Relaxed surfaces of Ge3Ti4C4Ta2 (P-6m2)

Miller indices refer to the conventional cell with roughly a = 3.1 Å, c = 20.5 Å. A slab's termination, or an adsorbate's site, needn't be the most stable one. Unless it was free, the lattice is the bulk crystal's, which may come from another functional.

A (0001) slab (4 C, 3 Ge, 2 Ta and 4 Ti atoms), relaxed in r2SCAN:
13
Lattice="3.1176 0 0 -1.5588 2.6999 0 0 0 32.6914" pbc="T T F"
Ge 0 0 7.208
Ti 1.559 0.9 9.452
C 0 1.8 10.54
Ta 0 0 11.872
C 1.559 0.9 13.188
Ti 0 1.8 14.285
Ge 0 0 16.346
Ti 0 1.8 18.406
C 1.559 0.9 19.503
Ta 0 0 20.819
C 0 1.8 22.152
Ti 1.559 0.9 23.239
Ge 0 0 25.484
